Relaxed structures from a DFT study of Zn on Al's site at the intrinsic stacking fault on (111) in AlP (F-43m)

They can include metastable forms, forms that only their symmetry keeps from distorting, and reference structures, such as a clean host or a free molecule. Many lattices were held, and may come from another functional. Learned potentials proposed many of the starting structures, and made any amorphous part.

A periodic cell with the fault and a point defect at one site (95 Al, 96 P and 1 Zn atoms, charge -1), relaxed in r2SCAN:
192
Lattice="11.6084 -6.7021 0 0 13.4042 0 0 0 25.2968" pbc="T T T"
P 5.804 -3.351 2.356
P 9.674 -3.351 2.358
P 0 0 2.357
P 3.869 0 2.358
P 7.739 0 2.356
P 1.935 3.351 2.358
P 5.804 3.351 2.358
P 9.674 3.351 2.356
P 0 6.702 2.356
P 3.87 6.702 2.356
P 7.739 6.702 2.356
P 1.935 10.054 2.358
Al 7.739 -4.468 3.151
Al 1.935 -1.116 3.154
Al 5.804 -1.117 3.152
Al 9.673 -1.117 3.151
Al 0.001 2.234 3.154
Al 3.869 2.234 3.154
Al 7.74 2.234 3.151
Al 1.935 5.585 3.152
Al 5.805 5.585 3.15
Al 9.674 5.585 3.151
Al 0 8.935 3.151
Al 3.869 8.935 3.151
P 7.738 -4.467 5.516
P 1.935 -1.115 5.519
P 5.803 -1.117 5.518
P 9.673 -1.117 5.517
P 0.002 2.233 5.519
P 3.868 2.233 5.519
P 7.739 2.235 5.516
P 1.935 5.584 5.518
P 5.805 5.585 5.516
P 9.674 5.586 5.518
P 0 8.935 5.517
P 3.869 8.935 5.517
Al 9.674 -5.583 6.314
Al 7.738 -2.234 6.314
Al 11.607 -2.235 6.314
Al 1.935 1.117 6.33
Al 5.804 1.119 6.314
Al 9.674 1.117 6.313
Al 3.871 4.467 6.314
Al 7.74 4.469 6.314
Al 1.935 7.818 6.314
Al 5.804 7.819 6.313
Al 0.001 11.17 6.314
Al 3.868 11.169 6.314
P 9.675 -5.585 8.675
P 3.869 -2.233 8.675
P 7.739 -2.234 8.679
P 1.935 1.117 8.687
P 5.803 1.117 8.675
P 9.674 1.117 8.678
P 0.001 4.468 8.675
P 3.869 4.467 8.675
P 7.739 4.468 8.679
P 1.935 7.819 8.679
P 5.805 7.819 8.677
P 0 11.171 8.675
Al 9.676 -3.353 9.48
Al 5.802 -3.35 9.478
Al 3.872 -0.001 9.503
Al 7.737 0.002 9.478
Al 5.802 3.35 9.48
Al 1.935 3.354 9.503
Al 9.676 3.352 9.478
Al 0 6.7 9.479
Al 3.87 6.7 9.479
Al 7.742 6.704 9.478
Al 11.607 6.701 9.504
Al 1.935 10.056 9.48
P 0 0.001 11.849
P 3.871 -0.001 11.848
P 1.935 3.352 11.848
P 9.681 -3.355 11.853
P 7.745 0 11.851
P 11.606 0.006 11.852
P 5.798 3.347 11.853
P 9.67 3.346 11.851
P 3.873 6.708 11.851
P 7.734 6.702 11.851
P 5.808 10.048 11.851
P 1.935 10.061 11.853
Al 3.877 -2.207 12.626
Al 7.745 -2.237 12.634
Al 5.785 1.098 12.626
Al 9.674 1.117 12.639
Al 0.027 4.461 12.626
Al 3.843 4.461 12.626
Al 7.733 4.465 12.633
Al 11.601 4.496 12.626
Al 1.935 7.826 12.634
Al 5.805 7.819 12.639
Al 9.694 7.799 12.626
Zn 1.937 1.116 12.651
P 9.679 -5.589 15.013
P 3.871 -2.227 15.013
P 7.741 -2.235 15.016
P 1.934 1.116 15.028
P 5.799 1.113 15.013
P 9.673 1.117 15.02
P 0.007 4.466 15.013
P 3.863 4.465 15.013
P 7.738 4.467 15.015
P 1.935 7.821 15.016
P 5.804 7.819 15.02
P -0.001 11.177 15.013
Al 9.68 -3.355 15.79
Al 5.8 -3.347 15.795
Al 0.024 0.014 15.801
Al 3.846 0.014 15.801
Al 7.732 0.002 15.795
Al 1.935 3.324 15.801
Al 5.798 3.348 15.79
Al 9.678 3.355 15.795
Al 0.001 6.696 15.795
Al 3.868 6.696 15.795
Al 7.745 6.704 15.795
Al 1.935 10.06 15.79
P 5.806 -3.351 18.172
P 9.676 -3.353 18.169
P 3.875 -0.003 18.182
P 7.739 -0.002 18.173
P 5.802 3.35 18.169
P 1.935 3.357 18.182
P 9.672 3.351 18.173
P 0.001 6.703 18.173
P 3.868 6.703 18.173
P 7.738 6.7 18.172
P 11.602 6.698 18.181
P 1.935 10.056 18.169
Al 7.741 -4.469 18.955
Al 1.935 -1.114 18.958
Al 5.805 -1.118 18.963
Al 9.675 -1.119 18.955
Al 0.003 2.232 18.958
Al 3.867 2.232 18.959
Al 7.737 2.233 18.956
Al 1.935 5.586 18.963
Al 5.803 5.583 18.955
Al 9.672 5.584 18.963
Al 0.001 8.938 18.955
Al 3.869 8.938 18.955
P 7.74 -4.469 21.331
P 1.934 -1.118 21.334
P 5.807 -1.119 21.338
P 9.674 -1.118 21.331
P -0.001 2.234 21.334
P 3.87 2.234 21.335
P 7.738 2.233 21.332
P 1.935 5.588 21.338
P 5.803 5.584 21.332
P 9.671 5.583 21.337
P 0 8.937 21.332
P 3.869 8.937 21.332
Al 9.674 -5.586 22.122
Al 3.869 -2.234 22.122
Al 7.741 -2.235 22.122
Al 1.934 1.117 22.121
Al 5.804 1.117 22.122
Al 9.674 1.117 22.119
Al 0 4.468 22.122
Al 3.869 4.468 22.122
Al 7.737 4.466 22.122
Al 1.935 7.821 22.122
Al 5.804 7.819 22.119
Al 0 11.17 22.122
P 9.674 -5.585 24.494
P 3.869 -2.234 24.494
P 7.74 -2.235 24.494
P 1.934 1.117 24.494
P 5.804 1.117 24.494
P 9.674 1.117 24.492
P 0 4.468 24.494
P 3.869 4.468 24.494
P 7.738 4.467 24.494
P 1.935 7.82 24.494
P 5.804 7.819 24.492
P 0 11.17 24.494
Al 5.804 -3.351 25.284
Al 9.674 -3.352 25.286
Al 0 0 25.285
Al 3.869 0 25.285
Al 7.739 0 25.284
Al 1.935 3.351 25.285
Al 5.804 3.35 25.286
Al 9.674 3.35 25.284
Al 0 6.702 25.284
Al 3.87 6.702 25.284
Al 7.739 6.702 25.284
Al 1.935 10.054 25.286

A periodic cell with the fault and a point defect at one site (95 Al, 96 P and 1 Zn atoms, charge -1), relaxed in r2SCAN:
192
Lattice="11.6084 -6.7021 0 0 13.4042 0 0 0 25.2968" pbc="T T T"
P 9.673 -3.354 2.359
P 3.866 -0.001 2.359
P 7.737 -0.001 2.36
P 11.607 -0.004 2.356
P 1.932 3.348 2.359
P 5.805 3.351 2.356
P 9.673 3.351 2.359
P 3.868 6.701 2.36
P 7.739 6.701 2.359
P 11.607 6.701 2.361
P 1.933 10.054 2.359
P 5.8 10.053 2.356
Al 11.607 -4.471 3.164
Al 5.801 -1.117 3.155
Al 9.672 -1.12 3.155
Al 3.871 2.234 3.152
Al 7.739 2.234 3.155
Al 11.607 2.23 3.152
Al 1.933 5.582 3.155
Al 5.805 5.585 3.155
Al 9.674 5.585 3.164
Al 3.867 8.936 3.155
Al 7.735 8.936 3.152
Al 1.932 12.287 3.164
P 7.737 -4.466 5.512
P 1.929 -1.113 5.525
P 5.801 -1.115 5.52
P 9.674 -1.12 5.52
P 0 2.228 5.525
P 3.872 2.236 5.512
P 7.742 2.236 5.52
P 1.935 5.582 5.52
P 5.808 5.587 5.52
P 9.68 5.589 5.525
P 0 8.934 5.512
P 3.867 8.938 5.52
Al 9.667 -5.581 6.341
Al 3.862 -2.229 6.317
Al 7.735 -2.236 6.313
Al 1.942 1.121 6.341
Al 5.804 1.122 6.312
Al 9.678 1.115 6.312
Al 0 4.459 6.317
Al 3.874 4.466 6.312
Al 7.748 4.473 6.317
Al 1.931 7.817 6.312
Al 5.805 7.824 6.312
Al 0 11.162 6.341
P 9.674 -5.582 8.678
P 3.864 -2.228 8.682
P 7.737 -2.228 8.679
P 1.937 1.119 8.678
P 5.812 1.12 8.679
P 9.674 1.113 8.679
P 0.002 4.461 8.682
P 3.876 4.474 8.679
P 7.748 4.474 8.683
P 1.938 7.815 8.679
P 5.801 7.823 8.679
P 0.002 11.17 8.678
Al 9.667 -3.376 9.457
Al 5.799 -3.345 9.464
Zn 0.001 0.002 9.471
Al 3.852 0.022 9.456
Al 7.741 0.002 9.466
Al 1.945 3.326 9.457
Al 5.813 3.357 9.464
Al 9.703 3.359 9.456
Al 0.002 6.696 9.464
Al 3.872 6.704 9.466
Al 7.76 6.724 9.457
Al 1.91 10.061 9.456
P 9.676 -3.356 11.844
P 5.806 -3.349 11.846
P 3.866 0.006 11.844
P 7.742 0.002 11.847
P 1.938 3.346 11.844
P 5.808 3.354 11.846
P 9.683 3.356 11.844
P 0.003 6.703 11.846
P 3.872 6.704 11.847
P 7.748 6.708 11.844
P 1.931 10.058 11.844
P 0.003 0.002 11.853
Al 9.702 -5.598 12.636
Al 3.867 -2.229 12.627
Al 7.747 -2.236 12.63
Al 1.912 1.104 12.637
Al 5.801 1.116 12.63
Al 9.677 1.126 12.63
Al 0.003 4.463 12.627
Al 3.866 4.466 12.63
Al 7.747 4.473 12.627
Al 1.937 7.827 12.631
Al 5.813 7.818 12.63
Al 0.003 11.201 12.636
P 9.671 -5.582 15.024
P 3.87 -2.232 15.013
P 7.741 -2.233 15.015
P 1.941 1.121 15.024
P 5.807 1.118 15.015
P 9.676 1.118 15.015
P 0.002 4.468 15.013
P 3.872 4.469 15.015
P 7.742 4.47 15.013
P 1.937 7.82 15.015
P 5.806 7.82 15.015
P 0.002 11.166 15.024
Al 9.675 -3.351 15.801
Al 5.805 -3.349 15.796
Al 0.002 0.001 15.794
Al 3.871 0.002 15.801
Al 7.741 0.001 15.797
Al 1.937 3.351 15.801
Al 5.808 3.353 15.796
Al 9.677 3.352 15.801
Al 0.002 6.701 15.796
Al 3.872 6.703 15.797
Al 7.741 6.704 15.801
Al 1.936 10.054 15.801
P 5.806 -3.352 18.172
P 9.674 -3.35 18.176
P 0 -0.001 18.173
P 3.872 -0.002 18.176
P 7.739 -0.001 18.173
P 5.804 3.35 18.172
P 9.672 3.349 18.176
P 1.935 3.352 18.176
P 0.001 6.702 18.172
P 3.87 6.701 18.173
P 7.738 6.7 18.176
P 1.937 10.052 18.176
Al 7.74 -4.469 18.962
Al 1.934 -1.117 18.962
Al 5.806 -1.119 18.962
Al 9.675 -1.116 18.962
Al 0.001 2.233 18.962
Al 3.869 2.233 18.962
Al 7.738 2.233 18.962
Al 1.935 5.586 18.962
Al 5.804 5.583 18.962
Al 9.675 5.585 18.962
Al 0 8.936 18.962
Al 3.871 8.935 18.962
P 11.607 -4.47 21.334
P 5.804 -1.12 21.335
P 9.673 -1.118 21.334
P 3.868 2.232 21.334
P 7.737 2.231 21.334
P 1.934 5.584 21.335
P 5.802 5.582 21.334
P 9.673 5.583 21.334
P -0.001 8.934 21.335
P 3.869 8.934 21.334
P 7.738 8.934 21.335
P 1.933 12.285 21.334
Al 7.739 -2.236 22.126
Al 1.933 1.115 22.126
Al 5.803 1.114 22.126
Al 9.672 1.116 22.126
Al -0.001 4.466 22.124
Al 3.868 4.466 22.126
Al 7.738 4.466 22.124
Al 11.607 4.466 22.126
Al 1.934 7.818 22.126
Al 5.804 7.816 22.126
Al 9.673 7.817 22.126
Al 3.868 11.168 22.124
P 7.737 -2.236 24.495
P 11.606 -2.237 24.493
P 1.932 1.115 24.495
P 5.802 1.114 24.495
P 9.672 1.116 24.495
P 3.867 4.466 24.495
P 7.738 4.466 24.493
P 11.606 4.466 24.495
P 1.933 7.818 24.495
P 5.803 7.817 24.495
P 9.672 7.817 24.495
P 3.867 11.168 24.493
Al 9.672 -3.353 25.29
Al 3.867 -0.003 25.29
Al 7.737 -0.002 25.29
Al 11.606 -0.003 25.287
Al 1.932 3.349 25.29
Al 5.803 3.35 25.287
Al 9.672 3.35 25.29
Al 3.867 6.7 25.29
Al 7.738 6.7 25.29
Al 11.606 6.7 25.292
Al 1.933 10.052 25.29
Al 5.801 10.052 25.287

A periodic cell with the fault and a point defect at one site (95 Al, 96 P and 1 Zn atoms, charge -1), relaxed in r2SCAN:
192
Lattice="11.6084 -6.7021 0 0 13.4042 0 0 0 25.2968" pbc="T T T"
P 9.673 -3.353 2.357
P 3.869 -0.002 2.357
P 7.739 -0.002 2.355
P 1.935 3.35 2.357
P 5.803 3.349 2.358
P 9.673 3.349 2.357
P 0 6.702 2.357
P 3.869 6.7 2.355
P 7.738 6.7 2.357
P 1.935 10.051 2.357
P 5.805 10.051 2.358
P 0 13.403 2.356
Al 5.804 -1.119 3.147
Al 9.673 -1.118 3.147
Al 0 2.232 3.148
Al 3.868 2.232 3.149
Al 7.738 2.232 3.147
Al 1.935 5.584 3.147
Al 5.804 5.583 3.147
Al 9.674 5.584 3.148
Al 0 8.936 3.149
Al 3.869 8.934 3.147
Al 7.74 8.934 3.149
Al 1.934 12.286 3.148
P 7.74 -4.469 5.518
P 1.935 -1.118 5.516
P 5.805 -1.118 5.516
P 9.674 -1.118 5.516
P 0 2.233 5.517
P 3.869 2.233 5.518
P 7.739 2.233 5.516
P 1.935 5.584 5.516
P 5.804 5.585 5.516
P 9.674 5.584 5.516
P 0 8.936 5.518
P 3.87 8.935 5.516
Al 9.675 -5.586 6.313
Al 3.87 -2.235 6.31
Al 7.739 -2.235 6.311
Al 1.934 1.116 6.313
Al 5.805 1.117 6.31
Al 9.674 1.116 6.31
Al 0 4.468 6.31
Al 3.87 4.467 6.31
Al 7.739 4.467 6.31
Al 1.935 7.818 6.31
Al 5.804 7.819 6.311
Al 0 11.171 6.313
P 9.676 -5.586 8.678
P 3.87 -2.234 8.675
P 7.739 -2.233 8.676
P 1.934 1.117 8.677
P 5.805 1.118 8.676
P 9.675 1.117 8.676
P 0.001 4.469 8.675
P 3.871 4.469 8.676
P 7.74 4.469 8.675
P 1.935 7.819 8.676
P 5.805 7.82 8.676
P 0.001 11.173 8.677
Al 5.805 -3.35 9.479
Al 9.675 -3.351 9.479
Al 0.001 0.001 9.495
Al 3.87 0.001 9.479
Al 7.74 0.001 9.478
Al 1.936 3.351 9.479
Al 5.806 3.352 9.479
Al 9.675 3.352 9.479
Al 0.001 6.702 9.479
Al 3.87 6.703 9.478
Al 7.74 6.703 9.479
Al 1.935 10.054 9.479
P 9.675 -3.351 11.847
P 3.87 0.002 11.846
P 7.741 0.001 11.85
P 1.936 3.351 11.846
P 9.676 3.353 11.846
P 3.871 6.703 11.85
P 7.741 6.704 11.847
P 1.935 10.055 11.846
P 5.805 -3.349 11.851
P 0.001 0.001 11.859
P 5.806 3.352 11.851
P 0.002 6.703 11.851
Al 7.743 -2.234 12.65
Al 5.803 1.116 12.649
Al 9.675 1.121 12.649
Al 3.868 4.468 12.649
Al 1.937 7.823 12.649
Al 5.808 7.819 12.65
Al 9.673 -5.582 12.675
Al 3.868 -2.231 12.65
Al 1.938 1.12 12.675
Al 0.001 4.466 12.65
Al 7.743 4.471 12.65
Al 0.001 11.169 12.675
P 9.675 -5.584 15.02
P 3.864 -2.229 15.023
P 7.737 -2.228 15.022
P 1.936 1.118 15.019
P 5.812 1.119 15.022
P 9.673 1.113 15.022
P 0.001 4.461 15.023
P 3.874 4.474 15.022
P 7.747 4.474 15.023
P 1.938 7.815 15.022
P 5.799 7.821 15.023
P 0.001 11.171 15.019
Al 9.668 -3.377 15.79
Al 5.799 -3.346 15.798
Zn 0.002 0.001 15.816
Al 3.851 0.021 15.79
Al 7.74 0.001 15.803
Al 1.943 3.325 15.79
Al 5.812 3.356 15.798
Al 9.702 3.36 15.79
Al 0.001 6.695 15.798
Al 3.871 6.703 15.803
Al 7.76 6.723 15.79
Al 1.909 10.062 15.79
P 5.806 -3.351 18.174
P 9.679 -3.354 18.171
P 0 0 18.185
P 3.865 -0.002 18.171
P 7.739 0 18.178
P 1.93 3.347 18.171
P 5.804 3.351 18.173
P 9.675 3.358 18.171
P 0.001 6.703 18.173
P 3.87 6.702 18.178
P 7.745 6.7 18.171
P 1.935 10.06 18.17
Al 7.745 -4.471 18.952
Al 1.911 -1.103 18.959
Al 5.798 -1.114 18.954
Al 9.675 -1.124 18.954
Al 0 2.206 18.959
Al 3.864 2.231 18.952
Al 7.745 2.239 18.954
Al 1.934 5.578 18.954
Al 5.811 5.588 18.954
Al 9.699 5.6 18.959
Al 0.001 8.943 18.952
Al 3.865 8.941 18.954
P 7.741 -4.47 21.331
P 1.941 -1.121 21.34
P 5.805 -1.119 21.332
P 9.674 -1.117 21.332
P 0 2.24 21.34
P 3.868 2.232 21.33
P 7.738 2.234 21.332
P 1.933 5.585 21.332
P 5.804 5.583 21.332
P 9.668 5.581 21.34
P 0 8.937 21.331
P 3.871 8.935 21.332
Al 9.677 -5.588 22.118
Al 3.87 -2.236 22.122
Al 7.74 -2.236 22.116
Al 1.932 1.114 22.118
Al 5.803 1.116 22.116
Al 9.674 1.118 22.116
Al 0 4.468 22.123
Al 3.868 4.466 22.116
Al 7.738 4.467 22.122
Al 1.934 7.82 22.116
Al 5.806 7.818 22.116
Al 0 11.173 22.118
P 7.739 -2.236 24.492
P 1.935 1.116 24.494
P 5.803 1.115 24.491
P 9.673 1.116 24.492
P 0 4.47 24.497
P 3.868 4.466 24.492
P 7.736 4.465 24.497
P 1.934 7.818 24.491
P 5.804 7.817 24.492
P 9.673 7.818 24.494
P 0 11.168 24.494
P 3.872 11.167 24.497
Al 9.674 -3.353 25.281
Al 3.869 -0.002 25.281
Al 7.738 -0.002 25.279
Al 1.934 3.349 25.281
Al 5.802 3.348 25.282
Al 9.673 3.35 25.281
Al 0 6.703 25.282
Al 3.869 6.7 25.279
Al 7.739 6.7 25.281
Al 1.935 10.052 25.281
Al 5.806 10.05 25.282
Al 0 13.403 25.281

A periodic cell with the fault and a point defect at one site (95 Al, 96 P and 1 Zn atoms, charge -1), relaxed in r2SCAN:
192
Lattice="11.6084 -6.7021 0 0 13.4042 0 0 0 25.2968" pbc="T T T"
Al 0.002 0.001 0.004
Al 3.868 0.001 0.004
Al 1.935 3.35 0.004
P 5.801 -3.349 2.361
P 9.672 -3.349 2.352
P 0.007 0.004 2.365
P 3.864 0.004 2.365
P 7.736 0.002 2.361
P 1.935 3.344 2.365
P 5.807 3.353 2.352
P 9.678 3.353 2.361
P 0 6.698 2.361
P 3.87 6.698 2.361
P 7.743 6.704 2.361
P 1.935 10.05 2.352
Al 7.739 -4.463 3.153
Al 11.602 -4.464 3.182
Al 5.796 -1.112 3.158
Al 9.67 -1.119 3.153
Al 3.877 2.239 3.181
Al 7.74 2.239 3.153
Al 1.935 5.575 3.158
Al 5.809 5.583 3.153
Al 9.683 5.59 3.158
Al 0.004 8.934 3.153
Al 3.866 8.934 3.153
Al 1.935 12.279 3.181
P 7.734 -4.466 5.521
P 1.935 -1.118 5.52
P 5.797 -1.112 5.524
P 9.67 -1.113 5.521
P 0.001 2.234 5.52
P 3.872 2.234 5.52
P 7.746 2.236 5.52
P 1.935 5.576 5.524
P 5.809 5.589 5.521
P 9.682 5.589 5.524
P 0 8.93 5.521
P 3.871 8.93 5.52
Al 9.693 -5.565 6.292
Al 11.601 -2.261 6.292
Al 7.732 -2.23 6.3
Zn 1.938 1.116 6.307
Al 5.787 1.137 6.292
Al 9.674 1.117 6.301
Al 3.878 4.442 6.292
Al 7.746 4.472 6.3
Al 1.936 7.811 6.3
Al 5.805 7.819 6.302
Al 0.027 11.176 6.292
Al 3.843 11.176 6.292
P 9.679 -5.588 8.673
P 3.869 -2.229 8.672
P 7.739 -2.234 8.675
P 1.935 1.117 8.679
P 5.8 1.115 8.672
P 9.674 1.117 8.676
P 0.005 4.465 8.672
P 3.865 4.465 8.672
P 7.739 4.468 8.675
P 1.935 7.819 8.675
P 5.804 7.819 8.676
P 0.001 11.175 8.672
Al 9.679 -3.354 9.459
Al 5.799 -3.347 9.461
Al 0.026 0.014 9.463
Al 3.845 0.014 9.464
Al 7.733 0.003 9.46
Al 1.935 3.322 9.463
Al 5.8 3.348 9.459
Al 9.68 3.355 9.46
Al 0.001 6.695 9.46
Al 3.869 6.695 9.46
Al 7.745 6.705 9.461
Al 1.935 10.059 9.459
P 5.804 -3.351 11.845
P 9.674 -3.351 11.845
P 7.739 0 11.845
P 5.804 3.351 11.845
P 9.674 3.351 11.844
P 0 6.702 11.844
P 3.869 6.702 11.845
P 7.739 6.702 11.845
P 1.935 10.054 11.845
P 3.875 -0.003 11.851
P 1.935 3.357 11.851
P 11.603 6.699 11.851
Al 9.674 -5.586 12.637
Al 3.87 -2.233 12.637
Al 7.74 -2.235 12.633
Al 1.935 1.117 12.627
Al 5.804 1.116 12.637
Al 9.674 1.117 12.633
Al 0.001 4.468 12.637
Al 3.868 4.468 12.637
Al 7.738 4.468 12.633
Al 1.935 7.82 12.633
Al 5.804 7.819 12.633
Al -0.001 11.171 12.637
P 9.672 -5.583 15.019
P 7.738 -2.233 15.016
P 11.607 -2.233 15.018
P 1.934 1.118 15.012
P 5.805 1.119 15.019
P 9.673 1.118 15.015
P 3.871 4.469 15.019
P 7.739 4.469 15.016
P 1.935 7.819 15.016
P 5.804 7.82 15.015
P 0 11.169 15.018
P 3.869 11.169 15.019
Al 5.804 -3.351 15.803
Al 9.672 -3.35 15.804
Al 0.001 0.001 15.8
Al 3.868 0.001 15.8
Al 7.739 0.001 15.803
Al 1.934 3.35 15.8
Al 5.805 3.352 15.804
Al 9.674 3.351 15.803
Al -0.001 6.703 15.803
Al 3.87 6.703 15.803
Al 7.738 6.703 15.803
Al 1.934 10.052 15.804
P 5.804 -3.35 18.175
P 9.673 -3.35 18.176
P 0 0.001 18.173
P 3.869 0.001 18.173
P 7.739 0.001 18.175
P 1.934 3.352 18.173
P 5.804 3.352 18.176
P 9.673 3.352 18.175
P -0.001 6.703 18.175
P 3.869 6.704 18.175
P 7.738 6.703 18.175
P 1.934 10.054 18.176
Al 7.739 -4.467 18.967
Al 1.934 -1.115 18.965
Al 5.803 -1.116 18.964
Al 9.674 -1.116 18.967
Al 0 2.235 18.965
Al 3.869 2.235 18.965
Al 7.739 2.235 18.967
Al 1.934 5.585 18.964
Al 5.804 5.586 18.967
Al 9.674 5.586 18.964
Al -0.001 8.937 18.967
Al 3.869 8.937 18.967
P 7.739 -4.467 21.336
P 1.935 -1.115 21.335
P 5.803 -1.115 21.333
P 9.674 -1.116 21.336
P 0 2.235 21.335
P 3.869 2.235 21.335
P 7.739 2.235 21.336
P 1.935 5.585 21.333
P 5.804 5.586 21.336
P 9.675 5.587 21.333
P 0 8.937 21.336
P 3.869 8.937 21.336
Al 9.674 -5.584 22.13
Al 3.869 -2.232 22.13
Al 7.737 -2.232 22.128
Al 1.935 1.118 22.132
Al 5.803 1.118 22.13
Al 9.674 1.118 22.131
Al 0 4.468 22.13
Al 3.869 4.469 22.13
Al 7.741 4.47 22.128
Al 1.935 7.818 22.128
Al 5.804 7.82 22.131
Al 0 11.172 22.13
P 9.676 -5.584 24.495
P 3.868 -2.232 24.496
P 7.736 -2.232 24.493
P 1.935 1.118 24.498
P 5.802 1.118 24.496
P 9.674 1.117 24.497
P 0.001 4.467 24.496
P 3.869 4.467 24.496
P 7.743 4.471 24.493
P 1.935 7.816 24.493
P 5.805 7.82 24.498
P 0.001 11.172 24.496
Al 5.802 -3.349 25.293
Al 9.671 -3.349 25.289
Al 7.737 0.002 25.293
Al 5.808 3.353 25.289
Al 9.676 3.353 25.293
Al 0 6.7 25.293
Al 3.87 6.7 25.293
Al 7.742 6.704 25.293
Al 1.935 10.05 25.289

A periodic cell with the fault and a point defect at one site (95 Al, 96 P and 1 Zn atoms, charge -1), relaxed in r2SCAN:
192
Lattice="11.6084 -6.7021 0 0 13.4042 0 0 0 25.2968" pbc="T T T"
P 5.806 -3.352 2.354
P 9.676 -3.353 2.353
P 3.875 -0.004 2.36
P 7.74 -0.002 2.354
P 5.803 3.349 2.353
P 9.673 3.35 2.354
P 1.935 3.356 2.36
P 0.001 6.702 2.354
P 3.869 6.702 2.354
P 7.739 6.7 2.354
P 11.604 6.698 2.36
P 1.935 10.054 2.353
Al 7.741 -4.47 3.138
Al 1.935 -1.115 3.139
Al 5.805 -1.118 3.143
Al 9.675 -1.119 3.138
Al 0.004 2.231 3.139
Al 3.867 2.231 3.139
Al 7.738 2.232 3.138
Al 1.935 5.584 3.143
Al 5.804 5.583 3.138
Al 9.674 5.584 3.143
Al 0.001 8.936 3.138
Al 3.87 8.936 3.138
P 5.806 -1.12 5.518
P 9.674 -1.119 5.514
P -0.001 2.233 5.515
P 3.87 2.233 5.515
P 7.738 2.232 5.514
P 1.934 5.586 5.518
P 5.803 5.583 5.514
P 9.671 5.582 5.518
P 0 8.935 5.514
P 3.869 8.935 5.514
P 7.739 8.934 5.514
P 1.934 12.285 5.515
Al 3.869 -2.235 6.303
Al 7.74 -2.237 6.304
Al 1.935 1.115 6.302
Al 5.804 1.115 6.302
Al 9.673 1.115 6.301
Al 0 4.466 6.303
Al 3.869 4.466 6.303
Al 7.737 4.466 6.304
Al 1.934 7.819 6.304
Al 5.804 7.817 6.301
Al 9.674 7.817 6.303
Al 0 11.169 6.303
P 7.739 -2.236 8.676
P 1.934 1.116 8.674
P 5.804 1.116 8.674
P 9.673 1.116 8.673
P -0.001 4.467 8.675
P 3.869 4.467 8.675
P 7.737 4.466 8.676
P 1.934 7.819 8.676
P 5.804 7.818 8.673
P 9.673 7.818 8.675
P -0.001 11.169 8.675
P 3.869 11.169 8.675
Al 9.674 -3.353 9.473
Al 0 -0.001 9.471
Al 3.869 -0.001 9.471
Al 7.738 -0.001 9.471
Al 1.934 3.35 9.471
Al 5.803 3.35 9.473
Al 9.673 3.35 9.471
Al -0.001 6.701 9.471
Al 3.869 6.701 9.471
Al 7.738 6.701 9.471
Al 1.934 10.053 9.473
Al 5.804 10.052 9.471
P 5.803 -3.351 11.847
P 9.674 -3.351 11.848
P 0 0 11.847
P 3.869 0 11.847
P 7.738 0.001 11.847
P 1.934 3.35 11.847
P 5.804 3.351 11.848
P 9.674 3.351 11.847
P -0.001 6.702 11.847
P 3.87 6.702 11.847
P 7.738 6.703 11.847
P 1.934 10.053 11.848
Al 9.674 -5.586 12.647
Al 3.869 -2.233 12.647
Al 7.737 -2.233 12.645
Al 1.934 1.117 12.649
Al 5.803 1.117 12.647
Al 9.673 1.117 12.647
Al 0 4.468 12.647
Al 3.868 4.468 12.647
Al 7.739 4.469 12.645
Al 1.934 7.818 12.645
Al 5.804 7.819 12.647
Al -0.001 11.171 12.647
P 9.676 -5.584 15.02
P 3.869 -2.231 15.02
P 7.736 -2.231 15.017
P 1.935 1.118 15.021
P 5.803 1.118 15.02
P 9.674 1.118 15.021
P 0.001 4.468 15.02
P 3.869 4.468 15.02
P 7.742 4.471 15.017
P 1.935 7.817 15.017
P 5.805 7.82 15.021
P 0.001 11.173 15.02
Al 5.803 -3.349 15.815
Al 9.671 -3.348 15.811
Al 0.002 0.002 15.825
Al 3.868 0.002 15.824
Al 7.737 0.002 15.815
Al 1.935 3.35 15.824
Al 5.808 3.354 15.811
Al 9.676 3.354 15.815
Al 0 6.701 15.815
Al 3.87 6.701 15.815
Al 7.741 6.705 15.815
Al 1.935 10.051 15.811
P 5.802 -3.348 18.18
P 9.672 -3.348 18.171
P 0.007 0.005 18.185
P 3.865 0.005 18.185
P 7.737 0.004 18.18
P 1.936 3.346 18.184
P 5.808 3.354 18.171
P 9.678 3.355 18.18
P 0.001 6.7 18.18
P 3.871 6.7 18.18
P 7.743 6.706 18.18
P 1.936 10.052 18.171
Al 7.74 -4.462 18.972
Al 11.602 -4.462 19
Al 5.797 -1.111 18.976
Al 9.671 -1.117 18.972
Al 3.878 2.24 19
Al 7.74 2.24 18.972
Al 1.936 5.577 18.976
Al 5.809 5.585 18.972
Al 9.683 5.592 18.976
Al 0.005 8.935 18.972
Al 3.867 8.935 18.972
Al 1.936 12.28 19
P 7.735 -4.465 21.338
P 1.936 -1.117 21.338
P 5.798 -1.111 21.341
P 9.671 -1.112 21.338
P 0 2.236 21.337
P 3.873 2.236 21.337
P 7.747 2.237 21.338
P 1.936 5.577 21.341
P 5.81 5.59 21.338
P 9.683 5.591 21.342
P 0 8.932 21.338
P 3.872 8.931 21.338
Al 9.695 -5.564 22.109
Al 11.602 -2.26 22.109
Al 7.733 -2.228 22.117
Zn 1.938 1.119 22.122
Al 5.787 1.139 22.109
Al 9.676 1.118 22.12
Al 3.879 4.443 22.109
Al 7.748 4.474 22.117
Al 1.936 7.812 22.117
Al 5.806 7.82 22.12
Al 0.029 11.178 22.109
Al 3.844 11.177 22.109
P 9.68 -5.587 24.49
P 3.87 -2.228 24.49
P 7.741 -2.234 24.492
P 1.936 1.117 24.496
P 5.8 1.115 24.49
P 9.675 1.117 24.494
P 0.006 4.464 24.49
P 3.866 4.465 24.49
P 7.74 4.468 24.493
P 1.936 7.82 24.493
P 5.806 7.819 24.494
P 0.002 11.176 24.49
Al 9.68 -3.354 25.271
Al 5.8 -3.347 25.272
Al 0.027 0.015 25.275
Al 3.845 0.015 25.275
Al 7.734 0.003 25.273
Al 1.936 3.321 25.275
Al 5.8 3.348 25.271
Al 9.681 3.355 25.273
Al 0.002 6.695 25.273
Al 3.87 6.695 25.273
Al 7.747 6.705 25.273
Al 1.936 10.059 25.271
